Relaxed surfaces of Na2Er2B2TeO10 (P21/c)

Miller indices refer to the conventional cell with roughly a = 6.3 Å, b = 9.9 Å, c = 6.7 Å, beta = 104.1°. A slab's termination, or an adsorbate's site, needn't be the most stable one. Unless it was free, the lattice is the bulk crystal's, which may come from another functional.

A (010) slab (8 B, 8 Er, 8 Na, 40 O and 4 Te atoms), relaxed in r2SCAN:
68
Lattice="6.2667 0 0 -1.5828 6.4952 0 0 0 33.4774" pbc="T T F"
O 2.138 3.502 7.607
O 5.894 1.255 7.881
Er 0.036 3.401 7.984
Na 3.369 1.149 8.196
O -0.331 5.539 8.243
B 3.139 4.077 8.306
O 3.066 5.45 8.625
O 4.201 3.335 8.755
Te 6.236 0.006 9.246
O 1.557 1.048 9.922
O 0.505 3.209 10.054
B 1.548 2.364 10.397
Na 1.257 5.536 10.425
O 5.032 0.893 10.463
O 4.925 5.334 10.776
Er 4.694 3.101 11.029
O 2.57 2.8 11.14
O 1.779 6.129 12.573
Er 3.94 6.352 12.59
O -0.468 2.09 12.79
O 4.267 4.143 13.127
Na 2.066 2.148 13.266
B 0.745 5.656 13.291
O 0.791 4.297 13.683
O -0.323 6.426 13.66
Te -0.781 3.246 14.281
O 5.028 0.061 14.865
O 3.918 2.194 14.889
B 3.965 0.825 15.252
O 0.449 2.352 15.423
Na 2.623 4.369 15.377
O 5.164 4.398 15.769
Er 0.763 0.139 15.908
O 2.928 0.343 15.963
O 2.137 3.59 17.515
Er -0.028 3.386 17.569
O 5.955 1.15 17.709
Na 3.414 1.121 18.1
O -0.342 5.599 18.054
B 3.174 4.073 18.226
O 4.237 3.309 18.612
O 3.126 5.442 18.588
Te -1.573 6.493 19.197
O 1.582 1.05 19.794
O 0.468 3.179 19.817
B 1.536 2.408 20.187
Na 1.274 5.396 20.211
O 5.058 0.896 20.35
O -1.259 5.338 20.688
O 2.57 2.881 20.904
Er 4.731 3.104 20.888
O 1.779 6.048 22.337
Er 3.902 6.349 22.449
O 5.717 2.086 22.701
O 4.241 4.14 23.014
Na 2.048 2.288 23.052
B 0.757 5.612 23.08
O -0.287 6.457 23.423
O 0.766 4.296 23.555
Te 5.444 3.253 24.232
O 4.993 0.087 24.722
O 3.857 2.202 24.852
B 3.93 0.829 25.171
O 0.46 2.292 25.235
Na 2.577 4.396 25.282
Er 0.827 0.154 25.493
O 5.103 4.503 25.597
O 2.929 0.255 25.87

A (100) slab (8 B, 8 Er, 8 Na, 40 O and 4 Te atoms), relaxed in r2SCAN:
68
Lattice="6.6853 0 0 0 9.8622 0 0 0 27.7075" pbc="T T F"
O 1.041 6.455 7.603
O 4.384 8.339 7.603
Na 5.477 6.443 7.858
Na 2.135 8.35 7.858
B 1.337 5.787 8.684
B 4.679 9.006 8.684
O 2.707 5.529 9.032
O 6.049 9.264 9.032
O 0.365 5.31 9.584
O 3.708 9.484 9.584
O 1.155 1.266 9.905
O 4.498 3.665 9.905
Er 3.358 1.658 10.282
Er 0.015 3.274 10.282
O 4.587 6.403 10.75
O 1.245 8.39 10.75
Te 3.355 4.956 10.756
Te 0.012 9.837 10.756
O 5.482 1.455 10.929
O 2.14 3.477 10.929
Er 0.007 6.574 11.51
Er 3.349 8.22 11.51
O 2.215 6.119 11.747
O 5.558 8.674 11.747
O 2.994 0.636 12.121
O 6.336 4.295 12.121
O 0.643 0.56 12.586
O 3.986 4.371 12.586
B 1.933 0.982 12.934
B 5.275 3.949 12.934
Na 5.028 1.069 13.383
Na 1.685 3.862 13.383
O 6.445 6.644 13.661
O 3.102 8.149 13.661
O 2.1 1.713 14.047
O 5.442 3.218 14.047
Na 3.517 6.001 14.325
Na 0.174 8.793 14.325
B 6.612 5.913 14.773
B 3.269 8.88 14.773
O 1.216 5.491 15.121
O 4.559 9.303 15.121
O 5.551 5.568 15.586
O 2.208 9.226 15.586
O 6.329 1.188 15.96
O 2.987 3.743 15.96
Er 1.852 1.642 16.198
Er 5.195 3.289 16.198
O 3.062 6.386 16.779
O 6.405 8.408 16.779
Te 5.189 0.025 16.952
O 3.957 1.472 16.958
O 0.614 3.459 16.958
Te 1.847 4.906 16.952
Er 5.186 6.589 17.425
Er 1.844 8.205 17.425
O 0.704 6.197 17.802
O 4.046 8.596 17.802
O 1.494 0.379 18.123
O 4.836 4.553 18.123
O 5.838 0.598 18.675
O 2.495 4.333 18.675
B 0.522 0.856 19.023
B 3.865 4.075 19.023
Na 3.067 1.512 19.849
Na 6.41 3.419 19.849
O 0.818 1.523 20.105
O 4.16 3.408 20.105
